Relaxed structures: I41/amd YVO4(100) on R-3m KHoS2(0001)

2 cells of YVO4(100) on 6 of KHoS2(0001), with [010] along [1-100]; the film is strained by −2.5% and −4.5% in the plane and +2.2% along its normal. The learned potential PET-MAD placed the film on the substrate, for up to three pairs of terminations. DFT then relaxed up to 6 Å on each side of the interface, with the rest of the substrate held and the rest of the film rigid, and the same atoms of each slab alone.

The interface (18 Ho, 18 K, 96 O, 36 S, 24 V and 24 Y atoms), relaxed in r2SCAN+rVV10:
216
Lattice="-5.9993 -3.4637 0 5.9993 -10.3911 0 0 0 57.6" pbc="T T F"
K 1.975 -10.406 6.753
K -0.024 -6.943 6.753
K -2.024 -3.479 6.753
S 0.002 -11.543 8.638
S -1.997 -8.079 8.638
S 1.994 -8.084 8.603
S -3.997 -4.615 8.638
S -0.006 -4.621 8.603
S -2.006 -1.157 8.603
Ho -0.021 -9.248 10.133
Ho 4.013 -9.231 10.091
Ho -2.02 -5.784 10.133
Ho 2.013 -5.767 10.091
Ho -4.02 -2.32 10.133
Ho 0.013 -2.304 10.091
S 2.014 -10.381 11.612
S 0.014 -6.918 11.612
S 3.984 -6.935 11.613
S -1.986 -3.454 11.612
S 1.985 -3.471 11.613
S -0.015 -0.007 11.613
K 0 -11.546 13.747
K -2 -8.082 13.747
K 2 -8.082 13.747
K -4 -4.618 13.747
K 0 -4.618 13.747
K -2 -1.155 13.747
S 0 -9.237 15.908
S 4 -9.237 15.908
S -2 -5.773 15.908
S 2 -5.773 15.908
S -4 -2.309 15.908
S 0 -2.309 15.908
Ho 2 -10.391 17.383
Ho 0 -6.927 17.383
Ho 4 -6.927 17.383
Ho -2 -3.464 17.383
Ho 2 -3.464 17.383
Ho 0 0 17.383
S 0 -11.546 18.859
S -2 -8.082 18.859
S 2 -8.082 18.859
S -4 -4.618 18.859
S 0 -4.618 18.859
S -2 -1.155 18.859
K 0 -9.237 21.019
K 4 -9.237 21.019
K -2 -5.773 21.019
K 2 -5.773 21.019
K -4 -2.309 21.019
K 0 -2.309 21.019
S -0.012 -6.926 23.15
S -1.987 -10.389 23.153
S 1.993 -10.409 23.163
S -3.998 -6.91 23.173
S -5.988 -3.467 23.186
S -2.025 -3.472 23.184
Ho 2.017 -8.074 24.619
Ho -0.018 -11.562 24.678
Ho -2.02 -8.088 24.657
Ho -4.022 -4.63 24.713
Ho 0.008 -4.61 24.651
Ho -1.992 -1.149 24.672
S 0 -9.226 26.069
S 3.985 -9.228 26.11
S -1.976 -5.797 26.13
S 1.999 -5.78 26.094
S -0.017 -2.324 26.11
S 1.993 -12.677 26.16
K 0.089 -7.011 28.047
K 1.931 -10.26 28.077
K -2.034 -3.525 28.103
O -0.12 -10.191 30.056
O 2.252 -7.767 30.057
O -3.302 -5.087 30.104
O -0.537 -2.443 30.114
O -0.569 -5.134 30.972
O -3.27 -2.413 30.981
O 4.587 -9.07 31.1
O -2.444 -8.869 31.093
O 2.336 -10.317 31.31
V -0.768 -9.236 31.256
V 2.913 -8.703 31.267
O -0.191 -7.619 31.299
V -3.772 -4.035 31.304
V -0.076 -3.51 31.306
Y 0.663 -11.824 31.506
Y -2.261 -6.576 31.496
Y 1.487 -6.115 31.519
O -5.448 -3.752 31.518
O 1.6 -3.791 31.52
Y -1.587 -0.967 31.506
O -0.392 -10.094 32.682
O 2.538 -7.84 32.69
O -3.106 -4.747 32.702
O -0.742 -2.804 32.706
O 0.957 -12.09 33.687
O 4.237 -11.005 33.685
O -2.086 -6.93 33.681
O 1.192 -5.843 33.691
Y -0.072 -10.441 35.017
V 3.724 -10.084 35.026
O 2.058 -9.798 35.027
O -2.167 -9.431 35.006
O 4.317 -8.503 35.007
O 0.093 -8.136 35.024
V -1.574 -7.849 35.023
Y 2.222 -7.492 35.022
Y -3.069 -5.245 35.018
V 0.717 -4.893 35.027
O -5.155 -4.235 34.961
O 1.306 -3.306 34.964
V -4.567 -2.649 35.024
Y -0.78 -2.297 35.02
O -0.945 -4.613 35.076
O -2.905 -2.93 35.072
O 0.9 -12.172 36.361
O 4.251 -10.957 36.361
O -2.1 -6.977 36.361
O 1.251 -5.762 36.361
O -0.257 -10.098 37.298
O 2.408 -7.839 37.297
O -3.257 -4.902 37.298
O -0.592 -2.643 37.297
Y 0.716 -11.802 38.644
O 2.361 -10.296 38.64
V -0.787 -9.222 38.644
O 4.601 -9.017 38.649
O -2.451 -8.919 38.647
V 2.936 -8.714 38.644
O -0.211 -7.641 38.641
Y -2.284 -6.606 38.644
Y 1.434 -6.133 38.645
O -0.639 -5.1 38.64
V -3.787 -4.026 38.644
O 1.602 -3.821 38.649
O -5.451 -3.723 38.647
V -0.063 -3.519 38.644
O -3.211 -2.446 38.641
Y -1.566 -0.938 38.645
O -0.249 -10.091 39.992
O 2.4 -7.843 39.991
O -3.248 -4.896 39.992
O -0.6 -2.647 39.991
O 0.908 -12.168 40.928
O 4.242 -10.964 40.929
O -2.092 -6.973 40.928
O 1.243 -5.768 40.929
Y -0.066 -10.463 42.276
V 3.713 -10.088 42.275
O 2.049 -9.785 42.278
O -2.138 -9.43 42.271
O 4.288 -8.507 42.272
O 0.102 -8.15 42.28
V -1.563 -7.848 42.275
Y 2.215 -7.472 42.275
Y -3.066 -5.267 42.276
V 0.713 -4.892 42.275
O -0.951 -4.589 42.278
O -5.138 -4.234 42.271
O 1.288 -3.312 42.272
O -2.898 -2.955 42.28
V -4.563 -2.653 42.275
Y -0.784 -2.277 42.275
O 0.9 -12.172 43.622
O 4.251 -10.957 43.623
O -2.1 -6.977 43.622
O 1.251 -5.762 43.623
O -0.257 -10.098 44.559
O 2.408 -7.839 44.559
O -3.257 -4.902 44.559
O -0.592 -2.643 44.559
Y 0.719 -11.816 45.923
O 2.346 -10.303 45.889
V -0.779 -9.216 45.89
O 4.594 -8.999 45.886
O -2.442 -8.939 45.885
V 2.93 -8.721 45.889
O -0.194 -7.634 45.89
Y -2.281 -6.621 45.923
Y 1.432 -6.12 45.923
O -0.654 -5.107 45.889
V -3.779 -4.02 45.89
O 1.595 -3.803 45.886
O -5.442 -3.743 45.885
V -0.07 -3.526 45.889
O -3.194 -2.439 45.89
Y -1.567 -0.924 45.923
O -0.261 -10.113 47.23
O 2.413 -7.823 47.228
O -3.26 -4.918 47.23
O -0.587 -2.628 47.228
O 0.934 -12.197 48.202
O 4.213 -10.942 48.205
O -2.066 -7.001 48.202
O 1.213 -5.746 48.205
Y -0.063 -10.473 49.441
Y 2.206 -7.475 49.441
Y -3.062 -5.278 49.441
Y -0.794 -2.28 49.441
V 1.415 -13.03 49.623
V 3.73 -10.113 49.627
V -1.585 -7.834 49.623
V 0.73 -4.918 49.627
O 2.051 -9.781 49.676
O -2.135 -9.455 49.673
O 4.278 -8.492 49.683
O 0.095 -8.169 49.679
O -0.948 -4.585 49.676
O -5.135 -4.26 49.673
O 1.279 -3.296 49.683
O -2.905 -2.973 49.679
O 0.846 -12.048 50.825
O 4.299 -11.098 50.827
O -2.154 -6.852 50.825
O 1.3 -5.902 50.827

The strained slab of I41/amd YVO4(100) alone (96 O, 24 V and 24 Y atoms), relaxed in r2SCAN+rVV10:
144
Lattice="-5.9993 -3.4637 0 5.9993 -10.3911 0 0 0 34.56" pbc="T T F"
O -0.115 -10.164 6.918
O 2.275 -7.766 6.918
O -3.293 -5.071 6.921
O -0.547 -2.469 6.921
O 4.593 -9.078 7.895
O -2.433 -8.852 7.894
O -0.578 -5.135 7.886
O -3.262 -2.404 7.885
V -0.768 -9.233 8.117
V 2.928 -8.697 8.118
V -3.764 -4.035 8.121
V -0.075 -3.504 8.122
Y 0.677 -11.812 8.289
O 2.334 -10.297 8.262
O -0.175 -7.633 8.261
Y -2.251 -6.575 8.289
Y 1.483 -6.118 8.29
O 1.606 -3.79 8.279
O -5.445 -3.749 8.279
Y -1.588 -0.964 8.289
O -0.426 -10.144 9.528
O 2.585 -7.785 9.529
O -3.132 -4.779 9.529
O -0.707 -2.758 9.53
O 0.951 -12.12 10.502
O 4.266 -10.97 10.502
O -2.105 -6.958 10.502
O 1.209 -5.808 10.503
Y -0.066 -10.442 11.805
V 3.731 -10.077 11.84
O 2.064 -9.799 11.829
O 0.096 -8.129 11.831
V -1.572 -7.85 11.84
Y 2.226 -7.486 11.805
Y -3.064 -5.245 11.805
V 0.723 -4.887 11.84
O -5.148 -4.235 11.805
O 1.309 -3.302 11.803
V -4.562 -2.649 11.84
Y -0.775 -2.291 11.805
O -2.16 -9.429 11.856
O 4.32 -8.498 11.856
O -0.94 -4.614 11.882
O -2.899 -2.922 11.882
O 0.904 -12.168 13.173
O 4.255 -10.953 13.174
O -2.096 -6.973 13.173
O 1.255 -5.758 13.174
O -0.253 -10.094 14.11
O 2.412 -7.835 14.109
O -3.253 -4.898 14.11
O -0.588 -2.639 14.109
Y 0.72 -11.798 15.456
O 2.365 -10.292 15.453
V -0.783 -9.218 15.457
O 4.605 -9.012 15.461
O -2.447 -8.915 15.459
V 2.94 -8.71 15.457
O -0.207 -7.637 15.454
Y -2.28 -6.602 15.456
Y 1.438 -6.129 15.457
O -0.635 -5.096 15.453
V -3.783 -4.022 15.457
O 1.606 -3.817 15.461
O -5.447 -3.719 15.459
V -0.059 -3.515 15.457
O -3.207 -2.442 15.454
Y -1.562 -0.934 15.457
O -0.245 -10.087 16.805
O 2.404 -7.839 16.804
O -3.244 -4.892 16.805
O -0.596 -2.643 16.804
O 0.912 -12.164 17.74
O 4.246 -10.96 17.741
O -2.088 -6.969 17.74
O 1.247 -5.764 17.741
Y -0.062 -10.459 19.088
V 3.717 -10.084 19.088
O 2.052 -9.781 19.09
O -2.134 -9.426 19.084
O 4.292 -8.503 19.085
O 0.106 -8.146 19.092
V -1.559 -7.844 19.088
Y 2.219 -7.468 19.087
Y -3.062 -5.263 19.088
V 0.717 -4.888 19.088
O -0.947 -4.585 19.09
O -5.134 -4.23 19.084
O 1.292 -3.307 19.085
O -2.894 -2.951 19.092
V -4.559 -2.649 19.088
Y -0.78 -2.273 19.087
O 0.904 -12.168 20.435
O 4.255 -10.953 20.436
O -2.096 -6.973 20.435
O 1.255 -5.758 20.436
O -0.253 -10.094 21.372
O 2.412 -7.835 21.371
O -3.253 -4.898 21.372
O -0.588 -2.639 21.371
Y 0.723 -11.812 22.736
O 2.35 -10.299 22.702
V -0.775 -9.212 22.703
O 4.598 -8.995 22.698
O -2.438 -8.935 22.698
V 2.934 -8.717 22.701
O -0.19 -7.63 22.703
Y -2.277 -6.617 22.736
Y 1.436 -6.116 22.736
O -0.65 -5.103 22.702
V -3.775 -4.016 22.703
O 1.598 -3.799 22.698
O -5.438 -3.739 22.698
V -0.066 -3.522 22.701
O -3.19 -2.435 22.703
Y -1.563 -0.92 22.736
O -0.257 -10.11 24.043
O 2.417 -7.819 24.041
O -3.256 -4.914 24.043
O -0.583 -2.624 24.041
O 0.938 -12.193 25.015
O 4.217 -10.938 25.017
O -2.062 -6.997 25.015
O 1.217 -5.742 25.017
Y -0.059 -10.469 26.254
Y 2.21 -7.471 26.253
Y -3.058 -5.274 26.254
Y -0.79 -2.276 26.253
V 1.419 -13.026 26.436
V 3.734 -10.109 26.44
V -1.581 -7.83 26.436
V 0.734 -4.914 26.44
O 2.055 -9.777 26.489
O -2.131 -9.451 26.486
O 4.282 -8.488 26.496
O 0.099 -8.165 26.491
O -0.944 -4.581 26.489
O -5.131 -4.255 26.486
O 1.283 -3.292 26.496
O -2.901 -2.969 26.491
O 0.85 -12.044 27.637
O 4.303 -11.094 27.64
O -2.15 -6.848 27.637
O 1.303 -5.898 27.64
